Relaxed structures from a DFT study of Ge on B's site in Al7BN8 (Cm)

They can include metastable forms and reference structures, such as a clean host or a free molecule. Learned potentials proposed many of the starting structures, and made any amorphous part.

A periodic cell (Al42B5GeN48, charge +1), relaxed in r2SCAN:
96
Lattice="9.7657 0 0.0055 4.8829 -9.1373 0.0027 -0.0177 0 -10.5579" pbc="T T T"
Al 5.003 -6.085 -10.542
N 12.899 -6.094 -10.535
Al 9.886 -3.053 -10.538
N 8.016 -3.044 -10.538
N 3.12 -0.001 -10.52
Al 5.003 0.001 -10.54
Al 7.365 -7.603 -9.707
N 10.381 -7.585 -9.657
Al 12.25 -7.585 -9.67
N 5.497 -1.551 -9.66
Al 7.366 -1.553 -9.672
Al 2.482 -1.536 -9.708
N 5.487 -7.635 -9.628
Al 2.486 -4.616 -9.649
N 10.371 -4.594 -9.626
N 5.489 -4.544 -9.629
Al 7.368 -4.523 -9.647
N 10.37 -1.501 -9.625
Al 4.87 -7.567 -7.878
N 7.985 -7.579 -7.889
Al 9.907 -7.58 -7.878
Al 4.946 -4.587 -7.857
Al 9.829 -4.549 -7.854
N 3.103 -1.56 -7.891
Al 5.025 -1.556 -7.881
Al 9.752 -1.57 -7.875
N 12.745 -7.49 -7.803
N 3.032 -4.729 -7.8
N 7.915 -4.411 -7.798
N 7.862 -1.65 -7.806
N 5.504 -9.136 -7.013
N 10.368 -9.136 -6.988
N 5.537 -6.104 -6.997
N 10.589 -6.069 -7.001
B 12.209 -6.088 -6.991
Al 7.373 -6.019 -6.979
Al 2.49 -3.121 -6.981
N 5.706 -3.067 -7.003
B 7.326 -3.052 -6.993
N 10.419 -3.033 -6.993
Ge 2.502 -0.001 -7.012
Al 7.355 -0.001 -6.975
N 12.75 -6.094 -5.398
N 7.867 -3.045 -5.401
Al 4.88 -6.095 -5.274
N 8.008 -6.098 -5.255
N 3.126 -3.04 -5.257
Al 9.762 -3.043 -5.27
Al 9.89 -6.085 -5.248
Al 5.008 -3.052 -5.25
Al 0.051 0 -5.212
N 3.044 -0.001 -5.21
Al 4.946 0 -5.218
N 7.963 -0.001 -5.239
N 5.493 -7.596 -4.351
N 5.499 -4.6 -4.359
Al 7.379 -4.594 -4.362
Al 2.497 -4.545 -4.366
N 10.382 -4.537 -4.357
N 10.387 -7.617 -4.338
Al 12.257 -7.63 -4.346
Al 7.373 -7.547 -4.294
Al 2.489 -1.591 -4.297
N 5.505 -1.519 -4.339
Al 7.374 -1.508 -4.348
N 10.376 -1.54 -4.349
Al 4.956 -7.624 -2.564
Al 9.849 -7.594 -2.561
Al 4.963 -4.561 -2.58
Al 9.845 -4.576 -2.578
Al 4.966 -1.543 -2.563
Al 9.839 -1.513 -2.562
N 12.809 -7.741 -2.512
N 7.93 -7.476 -2.487
N 7.928 -4.693 -2.526
N 3.046 -4.447 -2.53
N 3.046 -1.665 -2.49
N 7.928 -1.399 -2.514
N 10.595 -9.136 -1.735
N 5.716 -6.09 -1.735
B 7.348 -6.076 -1.714
N 10.437 -6.081 -1.712
Al 12.275 -6.089 -1.701
B 2.465 -3.064 -1.717
N 5.554 -3.055 -1.713
Al 7.391 -3.051 -1.703
N 10.598 -3.047 -1.732
N 0.672 0 -1.712
Al 2.51 -0.002 -1.698
B 7.345 -0.001 -1.721
N 7.873 -6.066 -0.135
N 2.99 -3.073 -0.137
N 7.878 -0.001 -0.125
Al 9.774 -6.081 -0.003
Al 4.89 -3.056 -0.005
Al 0.006 0 0

A periodic cell (Al42B5GeN48, charge -1), relaxed in r2SCAN:
96
Lattice="9.7657 0 0.0055 4.8829 -9.1373 0.0027 -0.0177 0 -10.5579" pbc="T T T"
Al 4.911 -9.117 -10.532
Al 9.912 -9.119 -10.528
Al 5.006 -6.06 -10.519
Al 9.779 -6.05 -10.542
N 12.902 -6.049 -10.514
Al 4.82 -3.012 -10.49
N 8.055 -3.035 -10.528
Al 9.928 -3.039 -10.539
N 3.139 -0.013 -10.492
Al 7.379 -7.591 -9.671
N 10.387 -7.564 -9.652
Al 2.537 -1.616 -9.707
N 5.605 -1.501 -9.7
Al 7.432 -1.527 -9.666
N 5.493 -7.61 -9.611
Al 12.256 -7.554 -9.649
N 10.411 -4.565 -9.613
Al 2.555 -4.509 -9.588
N 5.502 -4.528 -9.623
Al 7.376 -4.502 -9.62
N 10.411 -1.489 -9.609
N 3.485 -2.55 -8.43
Al 9.859 -7.598 -7.873
Al 4.848 -7.525 -7.852
N 7.974 -7.455 -7.891
Al 4.858 -4.497 -7.866
Al 5.026 -1.661 -7.948
N 12.716 -7.543 -7.79
Al 9.86 -4.553 -7.842
N 7.952 -4.377 -7.777
N 7.906 -1.651 -7.793
Al 9.8 -1.523 -7.845
N 2.974 -4.928 -7.72
Ge 2.496 -0.065 -7.096
N 5.409 -9.058 -6.974
B 12.189 -6.161 -6.991
N 10.558 -6.112 -6.978
N 5.511 -6.039 -6.992
Al 7.351 -5.969 -6.97
Al 2.53 -3.223 -7.041
N 5.79 -3.071 -6.97
B 7.362 -3.049 -6.987
N 10.459 -3.018 -6.991
N 5.439 -0.059 -7.017
Al 7.335 -0.035 -6.97
N 12.743 -6.126 -5.357
N 7.904 -3.029 -5.363
Al 4.871 -6.073 -5.268
N 3.14 -3.028 -5.297
Al 5.027 -3.037 -5.256
Al 9.788 -3.025 -5.268
Al 4.911 -9.101 -5.202
N 7.907 -9.079 -5.156
N 12.812 -9.133 -5.214
N 7.991 -6.07 -5.232
Al 9.869 -6.087 -5.242
Al 4.903 0 -5.229
Al 2.505 -4.548 -4.396
N 10.388 -4.534 -4.364
N 10.376 -1.513 -4.353
N 5.48 -7.568 -4.325
N 10.372 -7.618 -4.329
Al 12.242 -7.63 -4.319
Al 7.361 -7.529 -4.277
N 5.503 -4.577 -4.342
Al 7.381 -4.569 -4.345
Al 2.496 -1.551 -4.344
N 5.505 -1.509 -4.329
Al 7.373 -1.502 -4.33
Al 9.845 -7.579 -2.551
Al 9.842 -4.56 -2.585
N 3.049 -4.452 -2.582
Al 4.963 -4.535 -2.564
Al 4.964 -1.534 -2.553
Al 9.844 -1.494 -2.567
N 12.811 -7.727 -2.486
Al 4.959 -7.604 -2.543
N 7.929 -7.449 -2.456
N 7.928 -4.673 -2.512
N 3.047 -1.642 -2.538
N 7.933 -1.379 -2.497
B 2.472 -3.058 -1.773
N 10.578 -3.033 -1.766
N 5.568 -9.124 -1.7
N 10.599 -9.115 -1.73
B 12.246 -9.112 -1.7
N 5.715 -6.07 -1.715
B 7.358 -6.064 -1.688
N 10.441 -6.06 -1.707
Al 12.283 -6.054 -1.685
N 5.55 -3.037 -1.678
Al 7.389 -3.032 -1.676
Al 2.526 -0.003 -1.686
N 2.957 -3.074 -0.319
N 12.803 -9.101 -0.117
N 7.888 -6.048 -0.123

A periodic cell (Al42B5GeN48, atomic moments summing to 0.7 μB), relaxed in r2SCAN:
96
Lattice="9.7657 0 0.0055 4.8829 -9.1373 0.0027 -0.0177 0 -10.5579" pbc="T T T"
Al 4.891 -9.136 -10.548
N 8.009 -9.136 -10.512
Al 9.893 -9.136 -10.536
Al 5.009 -6.08 -10.54
N 12.906 -6.091 -10.535
Al 9.893 -3.055 -10.535
N 8.024 -3.044 -10.538
Al 7.377 -7.578 -9.71
N 10.408 -7.588 -9.671
Al 12.268 -7.589 -9.669
Al 2.496 -1.558 -9.712
N 5.525 -1.547 -9.675
Al 7.384 -1.549 -9.669
N 5.493 -7.628 -9.629
Al 2.492 -4.615 -9.641
N 10.375 -4.597 -9.622
N 5.492 -4.539 -9.625
Al 7.376 -4.521 -9.638
N 10.377 -1.506 -9.626
N 8.043 -7.38 -7.981
N 3.165 -1.759 -7.983
Al 4.88 -7.572 -7.868
Al 9.906 -7.561 -7.892
Al 4.945 -4.581 -7.851
Al 5.028 -1.574 -7.895
Al 9.765 -1.563 -7.865
N 12.749 -7.492 -7.804
N 3.035 -4.775 -7.791
Al 9.829 -4.553 -7.847
N 7.919 -4.364 -7.786
N 7.868 -1.642 -7.807
N 5.447 -9.135 -7.003
N 10.363 -9.135 -6.994
N 5.542 -6.095 -6.993
N 10.607 -6.068 -6.995
B 12.22 -6.094 -7.001
Al 7.382 -5.98 -6.984
Al 2.499 -3.158 -6.987
N 5.725 -3.068 -6.996
B 7.337 -3.043 -7
N 10.425 -3.039 -6.989
Ge 2.541 0 -7.041
Al 7.362 0 -6.973
N 12.763 -6.099 -5.387
N 7.881 -3.038 -5.392
Al 4.889 -6.096 -5.271
Al 9.895 -6.088 -5.251
N 3.131 -3.046 -5.254
Al 5.013 -3.049 -5.252
Al 9.773 -3.04 -5.267
Al 4.938 -9.136 -5.21
Al 9.817 -9.136 -5.21
N 8.012 -6.09 -5.25
N 7.958 0.001 -5.227
N 3.058 0 -5.095
Al 2.503 -4.552 -4.367
N 5.506 -4.597 -4.357
Al 7.386 -4.585 -4.364
N 10.388 -4.541 -4.355
N 5.494 -7.593 -4.341
N 10.397 -7.613 -4.333
Al 12.263 -7.628 -4.342
Al 7.378 -7.547 -4.283
Al 2.495 -1.591 -4.286
N 5.516 -1.522 -4.336
Al 7.382 -1.508 -4.344
N 10.377 -1.542 -4.339
Al 4.96 -7.621 -2.56
Al 9.851 -7.59 -2.561
Al 4.967 -4.561 -2.581
Al 9.849 -4.574 -2.578
Al 4.969 -1.546 -2.564
Al 9.847 -1.515 -2.558
N 12.814 -7.744 -2.505
N 7.933 -7.457 -2.472
N 7.934 -4.684 -2.532
N 3.052 -4.454 -2.535
N 3.051 -1.681 -2.477
N 7.935 -1.396 -2.507
N 5.563 -9.136 -1.709
N 10.597 -9.136 -1.737
N 5.718 -6.085 -1.734
B 7.363 -6.071 -1.712
N 10.445 -6.077 -1.711
Al 12.283 -6.089 -1.699
B 2.481 -3.069 -1.711
N 5.562 -3.057 -1.713
N 10.601 -3.051 -1.73
Al 7.4 -3.05 -1.702
Al 2.52 -0.002 -1.697
B 7.355 0 -1.717
N 7.876 -6.048 -0.159
N 2.993 -3.09 -0.164
N 7.897 -0.002 -0.128
Al 9.777 -6.085 0
Al 4.895 -3.051 -0.003

A periodic cell (Al105B14GeN120, charge +1), relaxed in r2SCAN:
240
Lattice="9.7746 -9.1373 5.2844 -9.7746 -9.1373 -5.2844 4.8652 -9.1373 -10.5552" pbc="T T T"
N -1.785 -19.844 -13.177
Al -4.9 -16.695 -13.161
N -1.785 -16.705 -13.177
Al 0.059 -22.871 -13.135
Al 0.059 -13.677 -13.134
N 0.819 -21.343 -12.281
Ge -2.387 -18.275 -12.295
N 0.603 -18.274 -12.267
N -4.241 -15.229 -12.277
N 0.818 -15.206 -12.281
Al -2.404 -15.146 -12.257
N 2.971 -21.327 -10.672
N 2.971 -15.221 -10.672
N -1.922 -12.181 -10.68
Al 4.867 -21.32 -10.55
Al -4.908 -15.229 -10.557
Al -0.024 -12.181 -10.554
N 3.118 -24.368 -10.529
Al 0.12 -21.325 -10.527
N -1.848 -18.274 -10.482
Al 0.056 -18.275 -10.497
N 3.107 -18.274 -10.527
N -1.765 -15.233 -10.534
Al 0.12 -15.224 -10.526
Al 4.867 -15.228 -10.55
N 3.119 -12.18 -10.529
Al 4.861 -9.137 -10.55
Al 2.459 -10.693 -9.651
N 5.485 -25.909 -9.629
Al 2.477 -22.878 -9.639
N 5.484 -22.818 -9.629
N 0.622 -19.791 -9.615
Al 2.501 -19.777 -9.63
N 5.477 -19.82 -9.63
N 0.622 -16.759 -9.615
Al 2.5 -16.772 -9.63
N -4.285 -16.729 -9.633
Al -2.407 -16.679 -9.573
N 5.477 -16.729 -9.63
N -4.28 -13.736 -9.641
Al -2.4 -13.73 -9.639
N 0.596 -13.675 -9.631
Al 2.478 -13.67 -9.639
N 5.484 -13.73 -9.629
N 0.587 -10.684 -9.636
N 5.486 -10.639 -9.629
Al 4.94 -22.845 -7.853
Al -4.821 -13.698 -7.863
Al 0.061 -13.719 -7.852
Al 4.94 -13.703 -7.853
Al -4.819 -10.673 -7.863
Al 4.874 -10.716 -7.877
Al 0.056 -10.649 -7.856
N 3.025 -22.97 -7.795
N 7.916 -22.683 -7.801
N 7.909 -19.915 -7.794
Al 0.073 -19.815 -7.838
Al 4.946 -19.784 -7.849
Al 9.827 -19.804 -7.848
N 3.032 -19.672 -7.788
N 3.032 -16.876 -7.788
Al 4.946 -16.764 -7.849
Al 0.073 -16.734 -7.838
Al 9.827 -16.745 -7.848
N -1.847 -16.617 -7.765
N 7.909 -16.635 -7.794
N 7.916 -13.866 -7.801
N -1.856 -13.834 -7.795
N 3.025 -13.578 -7.795
N -6.737 -10.789 -7.803
N 2.991 -10.792 -7.802
N -1.859 -10.534 -7.801
N 2.991 -7.482 -7.802
N 0.654 -21.326 -6.98
Al 2.493 -21.322 -6.976
N 5.697 -21.317 -7.009
B 7.327 -21.302 -6.996
N 10.418 -21.312 -6.982
N 0.814 -18.275 -7.005
B 2.445 -18.274 -6.988
N 5.531 -18.274 -6.987
Al 7.37 -18.275 -6.974
N 10.58 -18.274 -7.003
N -4.069 -15.228 -7.011
B -2.438 -15.225 -6.979
N 0.654 -15.223 -6.981
Al 2.493 -15.227 -6.976
N 5.697 -15.231 -7.01
B 7.327 -15.247 -6.996
N 10.418 -15.237 -6.983
Al 7.371 -12.265 -6.973
B -7.319 -12.195 -7.013
N -4.23 -12.186 -7.004
Al -2.391 -12.183 -6.985
N 0.803 -12.185 -7.01
B 2.426 -12.186 -6.994
N 5.533 -12.181 -6.992
N -4.071 -9.136 -7.022
B -2.44 -9.137 -7.002
N 0.636 -9.137 -6.992
Al 2.47 -9.137 -6.976
N 5.499 -9.137 -7.009
N 2.97 -18.274 -5.394
N 12.737 -18.274 -5.384
N -1.913 -15.226 -5.388
N 7.852 -15.23 -5.396
N -6.784 -12.205 -5.426
N 2.967 -12.177 -5.398
N -1.906 -9.136 -5.405
N 2.967 -6.095 -5.398
N 3.129 -21.321 -5.251
Al 5.006 -21.321 -5.252
Al 4.87 -18.274 -5.272
Al -0.013 -15.227 -5.268
N 3.129 -15.227 -5.251
Al 5.006 -15.227 -5.252
Al 9.75 -15.23 -5.27
Al -4.882 -12.192 -5.29
N -1.755 -12.19 -5.259
Al 0.118 -12.188 -5.253
Al 4.866 -12.182 -5.272
N -6.634 -9.137 -5.255
Al -4.747 -9.137 -5.265
Al -0.012 -9.137 -5.274
Al 0.118 -6.086 -5.253
Al 0.124 -18.274 -5.245
N 8.005 -18.274 -5.249
Al 9.878 -18.274 -5.25
N 8.01 -12.178 -5.25
N 3.082 -9.136 -5.239
Al 4.931 -9.137 -5.202
N 0.609 -19.824 -4.351
Al 2.49 -19.83 -4.363
N 5.49 -19.772 -4.355
Al 7.37 -19.765 -4.36
Al -2.395 -16.784 -4.357
N 5.49 -16.776 -4.356
Al 7.37 -16.784 -4.359
N 0.609 -16.725 -4.351
Al 2.491 -16.718 -4.363
N 10.361 -16.727 -4.351
Al 12.234 -16.718 -4.366
N -4.276 -13.682 -4.356
Al -2.393 -13.674 -4.361
N 0.608 -13.731 -4.352
Al 2.488 -13.736 -4.367
N 5.494 -13.675 -4.357
Al 7.374 -13.681 -4.355
Al -7.278 -10.667 -4.441
N -4.251 -10.69 -4.382
Al -2.373 -10.692 -4.38
Al 2.464 -10.634 -4.354
Al -7.278 -7.607 -4.441
N -4.251 -7.584 -4.382
Al -2.373 -7.581 -4.38
Al 2.464 -7.638 -4.355
N 0.609 -4.543 -4.352
Al 2.488 -4.537 -4.366
N 10.37 -13.735 -4.347
N 5.489 -10.681 -4.348
Al 7.367 -10.732 -4.289
N 0.589 -10.638 -4.348
N 0.589 -7.635 -4.348
Al 0.073 -16.763 -2.574
Al 9.83 -16.762 -2.571
Al 4.955 -16.737 -2.579
Al 0.073 -13.693 -2.576
Al 4.954 -13.713 -2.578
Al 9.835 -13.692 -2.568
Al -4.726 -10.693 -2.604
Al 0.06 -10.669 -2.569
Al 4.946 -10.649 -2.563
Al -4.726 -7.581 -2.603
Al 0.06 -7.606 -2.569
Al 4.946 -7.624 -2.563
Al 0.073 -4.581 -2.575
N -1.844 -16.878 -2.514
N 7.916 -16.877 -2.516
N 3.037 -16.622 -2.518
N 3.037 -13.823 -2.526
N -1.842 -13.582 -2.517
N 7.918 -13.577 -2.512
N -1.862 -10.785 -2.518
N 7.927 -10.794 -2.481
N 3.032 -10.534 -2.518
N 3.032 -7.739 -2.518
N -1.862 -7.489 -2.518
N -1.842 -4.691 -2.517
N 3.037 -4.45 -2.526
N 0.664 -18.274 -1.707
Al 2.505 -18.274 -1.709
Al -2.382 -15.231 -1.701
N 0.825 -15.226 -1.735
B 2.456 -15.216 -1.729
N 5.544 -15.224 -1.72
Al 7.384 -15.227 -1.701
N 10.577 -15.226 -1.726
B 12.2 -15.225 -1.709
B -2.42 -12.199 -1.71
N 0.656 -12.18 -1.712
Al 2.496 -12.181 -1.701
N 5.705 -12.182 -1.727
B 7.337 -12.186 -1.695
Al -2.39 -9.137 -1.698
N 0.817 -9.137 -1.732
B 2.449 -9.137 -1.714
N 5.54 -9.137 -1.707
Al 7.382 -9.137 -1.678
B -2.421 -6.075 -1.71
N 0.656 -6.094 -1.712
Al 2.496 -6.093 -1.701
Al -2.382 -3.043 -1.701
N 0.825 -3.047 -1.735
N 2.991 -15.206 -0.141
N 7.862 -12.185 -0.103
N 2.978 -9.137 -0.118
Al 0.127 -15.221 0.018
Al 4.893 -15.22 -0.006
N 8.02 -15.22 0.025
N 3.138 -12.174 0.023
Al 5.015 -12.179 0.03
Al 9.762 -12.184 0.017
Al 0.126 -9.137 0.023
Al 4.879 -9.137 0.01
N 8.021 -9.137 0.042
N 3.138 -6.101 0.023
Al 5.015 -6.095 0.03
Al 0.127 -3.052 0.018
Al 2.499 -13.659 0.908
N 5.498 -13.73 0.928
Al 7.381 -13.737 0.924
Al 2.494 -10.688 0.916
N 5.498 -10.633 0.93
Al 7.38 -10.627 0.928
Al 2.494 -7.586 0.917
N 5.498 -7.641 0.929
Al 2.499 -4.615 0.907
Al 9.847 -10.647 2.711
N 7.931 -10.533 2.77
B 7.344 -9.137 3.569

A periodic cell (Al105B14GeN120, charge -1), relaxed in r2SCAN:
240
Lattice="9.7746 -9.1373 5.2844 -9.7746 -9.1373 -5.2844 4.8652 -9.1373 -10.5552" pbc="T T T"
N -1.44 -20.81 -13.703
Al -0.027 -22.82 -13.156
Al -4.917 -16.683 -13.159
N -1.787 -16.589 -13.203
Al 0.052 -13.695 -13.134
Ge -2.41 -18.343 -12.373
N 0.894 -21.374 -12.268
N 0.543 -18.34 -12.317
N -4.256 -15.214 -12.273
N 0.82 -15.227 -12.286
Al -2.414 -15.129 -12.258
N 2.994 -21.337 -10.661
N 2.982 -15.228 -10.676
N -1.921 -12.187 -10.678
Al 0.124 -21.331 -10.555
N 3.095 -18.285 -10.553
Al -4.92 -15.225 -10.558
Al -0.023 -12.189 -10.556
N 3.115 -24.372 -10.546
Al 0.002 -18.288 -10.528
N -1.774 -15.223 -10.529
Al 0.109 -15.232 -10.535
N 3.132 -12.188 -10.536
Al 4.876 -9.152 -10.542
N -1.875 -18.246 -10.417
Al 2.472 -22.886 -9.652
Al 2.49 -16.783 -9.653
Al 2.471 -10.703 -9.651
N 5.482 -25.914 -9.631
N 5.492 -22.831 -9.633
N 0.612 -19.796 -9.635
Al 2.489 -19.783 -9.649
N 5.478 -19.824 -9.637
N 0.616 -16.773 -9.641
N -4.309 -16.716 -9.622
Al -2.425 -16.675 -9.573
N 5.47 -16.737 -9.635
N -4.288 -13.732 -9.64
Al -2.409 -13.73 -9.635
N 0.603 -13.685 -9.635
Al 2.488 -13.679 -9.644
N 5.515 -13.725 -9.627
N 0.594 -10.693 -9.639
N 5.513 -10.651 -9.624
Al 4.93 -22.847 -7.861
Al 0.057 -19.819 -7.861
Al 4.933 -19.796 -7.859
Al 9.826 -19.811 -7.85
Al 4.931 -16.791 -7.855
Al 0.063 -16.737 -7.861
Al 9.815 -16.746 -7.853
Al -4.834 -13.694 -7.857
Al 0.058 -13.722 -7.855
Al 4.961 -13.721 -7.856
N -6.742 -10.776 -7.858
Al -4.826 -10.686 -7.861
Al 0.066 -10.656 -7.856
Al 4.899 -10.698 -7.866
N 3.012 -22.966 -7.81
N 7.908 -22.658 -7.792
N 7.907 -19.934 -7.798
N 3.019 -19.675 -7.807
N 3.016 -16.89 -7.805
N 7.902 -16.72 -7.796
N -1.858 -16.601 -7.758
N -1.857 -13.831 -7.796
N 3.036 -13.589 -7.799
N 3.001 -10.81 -7.805
N -1.852 -10.547 -7.797
N 2.969 -7.455 -7.821
N 7.857 -14.091 -7.722
B -7.325 -12.223 -7.065
N 0.639 -21.328 -6.998
Al 2.478 -21.321 -6.995
N 5.688 -21.321 -7.019
B 7.333 -21.312 -7.013
N 10.421 -21.322 -6.987
N 0.799 -18.279 -7.022
B 2.435 -18.274 -7.007
N 5.52 -18.298 -6.988
Al 7.361 -18.315 -6.971
N 10.581 -18.28 -7.008
N 5.657 -15.282 -7.004
B 7.318 -15.318 -7.002
N -4.075 -15.23 -7.01
B -2.439 -15.23 -6.976
N 0.653 -15.232 -6.991
Al 2.496 -15.236 -6.98
N 10.4 -15.222 -7.006
Al 7.4 -12.39 -7.038
N -4.245 -12.193 -6.984
Al -2.408 -12.19 -6.971
N 0.814 -12.194 -7.015
B 2.437 -12.188 -7.006
N 5.557 -12.187 -7.002
N -4.063 -9.141 -7.032
B -2.427 -9.142 -7.005
N 0.665 -9.141 -7.005
Al 2.511 -9.134 -6.983
N 5.369 -9.089 -6.99
N -6.826 -12.231 -5.62
N 2.962 -18.277 -5.415
N 12.744 -18.284 -5.387
N 7.841 -15.276 -5.359
N -1.91 -15.228 -5.385
N 2.977 -12.184 -5.402
N -1.868 -9.129 -5.424
N 2.952 -6.102 -5.417
N 3.119 -21.327 -5.275
Al 4.998 -21.326 -5.26
Al 0.113 -18.276 -5.261
Al 4.864 -18.291 -5.274
Al 9.874 -18.286 -5.256
Al -0.012 -15.232 -5.273
N 3.125 -15.241 -5.251
Al 5.002 -15.249 -5.253
Al 9.737 -15.24 -5.29
N -1.731 -12.207 -5.263
Al 0.131 -12.201 -5.259
Al 4.879 -12.185 -5.288
N 8.01 -12.186 -5.288
Al -4.731 -9.15 -5.269
Al 0.015 -9.139 -5.288
Al 0.105 -6.093 -5.264
N 8 -18.299 -5.246
Al -4.943 -12.171 -5.237
N -6.625 -9.172 -5.236
N 3.058 -9.135 -5.22
Al 4.914 -9.124 -5.201
Al -7.235 -10.775 -4.457
N 0.598 -19.825 -4.374
Al 2.481 -19.83 -4.389
N 5.489 -19.786 -4.357
Al 7.367 -19.782 -4.353
Al -2.4 -16.784 -4.363
N 5.481 -16.797 -4.353
Al 7.364 -16.811 -4.351
N 0.604 -16.734 -4.356
Al 2.486 -16.73 -4.362
N 10.361 -16.736 -4.368
Al 12.232 -16.722 -4.382
N -4.28 -13.693 -4.363
Al -2.407 -13.673 -4.358
N 0.625 -13.741 -4.358
Al 2.499 -13.744 -4.373
N 5.491 -13.686 -4.369
Al 7.375 -13.694 -4.375
N 10.363 -13.743 -4.359
N -4.154 -10.668 -4.438
Al -2.324 -10.69 -4.4
N 5.477 -10.685 -4.357
N 0.594 -10.648 -4.354
Al 2.468 -10.642 -4.355
Al -7.272 -7.622 -4.421
N -4.245 -7.591 -4.392
Al -2.373 -7.595 -4.387
N 0.584 -7.633 -4.351
N 0.593 -4.548 -4.374
Al 2.473 -4.549 -4.397
Al 7.362 -10.723 -4.324
Al 2.458 -7.636 -4.346
Al -4.739 -10.822 -2.691
Al 0.071 -16.774 -2.575
Al 4.951 -16.753 -2.579
Al 9.839 -16.772 -2.585
Al 0.082 -13.704 -2.584
Al 4.957 -13.721 -2.589
Al 9.825 -13.698 -2.583
Al 0.065 -10.68 -2.573
Al 4.945 -10.653 -2.573
Al -4.769 -7.599 -2.618
Al 0.05 -7.612 -2.571
Al 4.935 -7.62 -2.557
Al 0.06 -4.592 -2.594
N 3.024 -4.485 -2.587
N -1.847 -16.886 -2.52
N 7.922 -16.89 -2.518
N 3.036 -16.639 -2.516
N 3.041 -13.83 -2.533
N -1.818 -13.599 -2.524
N 7.911 -13.583 -2.525
N -1.839 -10.792 -2.527
N 7.911 -10.812 -2.493
N 3.032 -10.542 -2.519
N 3.023 -7.742 -2.507
N -1.872 -7.51 -2.522
N -1.854 -4.706 -2.528
N 0.791 -3.058 -1.778
N 0.662 -18.287 -1.71
Al 2.508 -18.299 -1.701
Al -2.401 -15.229 -1.718
N 0.827 -15.237 -1.741
B 2.458 -15.23 -1.725
N 5.543 -15.233 -1.73
Al 7.382 -15.237 -1.711
N 10.563 -15.228 -1.735
B 12.188 -15.233 -1.729
B -2.408 -12.228 -1.703
N 0.665 -12.192 -1.715
Al 2.502 -12.189 -1.705
N 5.697 -12.189 -1.735
B 7.331 -12.186 -1.71
Al -2.433 -9.17 -1.723
N 0.816 -9.144 -1.738
B 2.446 -9.135 -1.712
N 5.537 -9.141 -1.714
Al 7.378 -9.138 -1.697
B -2.429 -6.09 -1.713
N 0.648 -6.098 -1.719
Al 2.491 -6.084 -1.693
Al -2.375 -3.052 -1.706
N 2.988 -15.221 -0.16
N 7.85 -12.192 -0.11
N 2.977 -9.139 -0.123
Al 0.126 -15.233 0.012
Al 4.888 -15.236 -0.013
N 8.01 -15.226 0.017
Al 0.012 -12.195 0.004
N 3.134 -12.184 0.022
Al 5.009 -12.187 0.023
Al 9.75 -12.188 0.002
Al 0.116 -9.142 0.014
Al 4.875 -9.138 0.005
N 8.011 -9.14 0.029
Al 0.022 -6.081 0.01
N 3.128 -6.08 0.037
Al 5.003 -6.09 0.031
Al 0.154 -3.059 0.006
Al 2.505 -13.678 0.911
N 5.485 -13.739 0.923
Al 7.369 -13.747 0.917
Al 2.494 -10.69 0.912
N 5.492 -10.639 0.923
Al 7.374 -10.631 0.917
Al 2.493 -7.581 0.921
N 5.495 -7.645 0.923
Al 2.56 -4.534 0.958
Al 9.842 -10.654 2.693
N 7.924 -10.539 2.757
B 7.344 -9.143 3.562

A periodic cell (Al42B5GeN48, charge +1), relaxed in HSE06:
96
Lattice="9.7657 0 0.0055 4.8829 -9.1373 0.0027 -0.0177 0 -10.5579" pbc="T T T"
Al 5.004 -6.086 -10.541
N 12.897 -6.096 -10.537
Al 9.887 -3.052 -10.54
N 8.015 -3.043 -10.54
N 3.123 0 -10.524
Al 5.006 -0.001 -10.541
Al 7.362 -7.605 -9.713
N 10.377 -7.584 -9.658
Al 12.249 -7.585 -9.666
N 5.495 -1.554 -9.661
Al 7.367 -1.553 -9.67
Al 2.48 -1.532 -9.717
N 5.485 -7.637 -9.63
Al 2.484 -4.619 -9.65
N 10.369 -4.594 -9.628
N 5.487 -4.543 -9.631
Al 7.367 -4.519 -9.646
N 10.369 -1.502 -9.627
Al 4.873 -7.566 -7.879
N 7.985 -7.579 -7.889
Al 9.914 -7.584 -7.877
Al 4.952 -4.592 -7.857
Al 9.834 -4.547 -7.855
N 3.103 -1.558 -7.893
Al 5.031 -1.556 -7.88
Al 9.756 -1.573 -7.878
N 12.748 -7.484 -7.797
N 3.035 -4.734 -7.799
N 7.918 -4.403 -7.795
N 7.865 -1.652 -7.801
N 5.538 -6.105 -6.993
N 10.59 -6.069 -6.999
B 12.208 -6.087 -6.994
Al 7.372 -6.012 -6.976
Al 2.49 -3.125 -6.979
N 5.709 -3.069 -7.002
B 7.326 -3.05 -6.996
N 10.421 -3.032 -6.992
N 0.623 -0.001 -7.013
Ge 2.497 -0.001 -7.015
N 5.479 -0.001 -6.987
Al 7.345 0 -6.978
N 12.743 -6.094 -5.403
N 7.86 -3.045 -5.406
Al 4.875 -6.094 -5.273
N 8.011 -6.097 -5.256
N 3.128 -3.042 -5.259
Al 9.758 -3.044 -5.271
Al 9.893 -6.084 -5.245
Al 5.01 -3.054 -5.248
Al 0.047 -0.001 -5.208
N 3.034 0 -5.214
Al 4.942 0 -5.216
N 7.958 0 -5.245
N 5.492 -7.596 -4.353
N 5.498 -4.601 -4.359
Al 7.38 -4.596 -4.361
Al 2.498 -4.543 -4.362
N 10.381 -4.536 -4.356
N 10.374 -1.542 -4.35
N 10.385 -7.619 -4.336
Al 12.258 -7.632 -4.344
Al 7.371 -7.54 -4.291
Al 2.488 -1.599 -4.295
N 5.504 -1.519 -4.34
Al 7.375 -1.506 -4.346
Al 4.96 -7.625 -2.566
Al 9.853 -7.595 -2.558
Al 4.965 -4.561 -2.58
Al 9.848 -4.578 -2.577
Al 4.97 -1.544 -2.563
Al 9.842 -1.513 -2.562
N 12.812 -7.746 -2.507
N 7.933 -7.47 -2.482
N 7.928 -4.699 -2.521
N 3.046 -4.439 -2.523
N 3.049 -1.666 -2.486
N 7.929 -1.391 -2.51
N 5.718 -6.09 -1.734
B 7.347 -6.077 -1.715
N 10.439 -6.082 -1.71
Al 12.276 -6.088 -1.703
B 2.465 -3.06 -1.719
N 5.557 -3.056 -1.714
Al 7.394 -3.049 -1.706
N 10.602 -3.048 -1.732
N 0.671 0 -1.712
Al 2.508 0 -1.698
N 5.715 -0.001 -1.736
B 7.346 0 -1.721
N 7.869 -6.064 -0.14
N 2.987 -3.075 -0.143
N 7.874 0 -0.13
Al 9.771 -6.08 -0.005
Al 4.889 -3.058 -0.009
Al 0.006 -0.001 -0.001
